Relaxed surfaces of Ba11Hf5S23 (P-1)

Miller indices refer to the conventional cell with roughly a = 4.9 Å, b = 4.9 Å, c = 88.7 Å, alpha = 89.1°, beta = 90.7°, gamma = 90.1°. A slab's termination, or an adsorbate's site, needn't be the most stable one. Unless it was free, the lattice is the bulk crystal's, which may come from another functional.

A (001) slab (22 Ba, 10 Hf and 46 S atoms), relaxed in r2SCAN+rVV10 with the first 69 atoms held:
78
Lattice="4.9145 0 0 -0.0063 4.9219 0 0 0 101.8728" pbc="T T F"
Ba 2.994 1.801 12.754
S 0.551 4.249 13.036
S 3.005 1.794 15.809
Ba 0.544 4.257 16.115
S 0.547 1.796 18.364
Hf 3.005 1.795 18.369
S 3.001 4.256 18.364
Ba 0.544 4.256 20.603
S 3.005 1.795 20.926
S 0.544 4.256 23.678
Ba 3.005 1.795 24
S 0.548 1.795 26.238
Hf 0.544 4.256 26.238
S 3.002 4.256 26.238
Ba 3.005 1.795 28.477
S 0.544 4.256 28.797
S 3.004 1.795 31.551
Ba 0.544 4.256 31.871
S 0.547 1.795 34.111
Hf 3.004 1.795 34.111
S 3.001 4.256 34.111
Ba 0.544 4.256 36.35
S 3.004 1.795 36.67
S 0.543 4.256 39.424
Ba 3.003 1.795 39.744
S 0.546 1.795 41.983
Hf 0.543 4.255 41.983
S 3 4.256 41.983
Ba 3.003 1.795 44.223
S 0.543 4.255 44.543
S 3.002 1.794 47.297
Ba 0.542 4.255 47.617
S 0.545 1.794 49.856
Hf 3.002 1.794 49.856
S 2.999 4.255 49.856
Ba 0.541 4.255 52.095
S 3.002 1.794 52.415
S 0.541 4.255 55.169
Ba 3.001 1.794 55.49
S 0.544 1.794 57.729
Hf 0.541 4.255 57.729
S 2.998 4.255 57.729
Ba 3.001 1.794 59.968
S 0.54 4.255 60.288
S 3 1.794 63.042
Ba 0.54 4.255 63.362
S 0.543 1.794 65.601
Hf 3 1.794 65.602
S 2.997 4.255 65.601
Ba 0.54 4.255 67.84
S 3 1.794 68.161
S 0.54 4.255 70.914
Ba 3.001 1.793 71.237
S 0.544 1.794 73.476
Hf 0.54 4.254 73.47
S 2.997 4.254 73.476
Ba 3.001 1.793 75.724
S 0.54 4.255 76.03
S 2.993 1.801 78.804
Ba 0.551 4.248 79.086
S 0.549 1.778 81.341
S 3.02 4.252 81.335
Hf 3.007 1.79 81.403
Ba 0.562 4.231 83.48
S 2.967 1.811 83.939
S 4.748 4.358 86.564
S 4.379 2.388 87.084
Ba 2.353 4.713 88.348
S 0.281 2.189 89.046
S 0.547 4.252 7.911
Ba 2.999 1.798 8.321
Hf 0.541 4.256 10.431
S 0.545 1.794 10.487
S 3 4.257 10.488
S 1.887 0.08 91.475
Ba 4.735 2.492 92.207
S 2.707 4.768 93.409
S 2.342 2.848 94.031
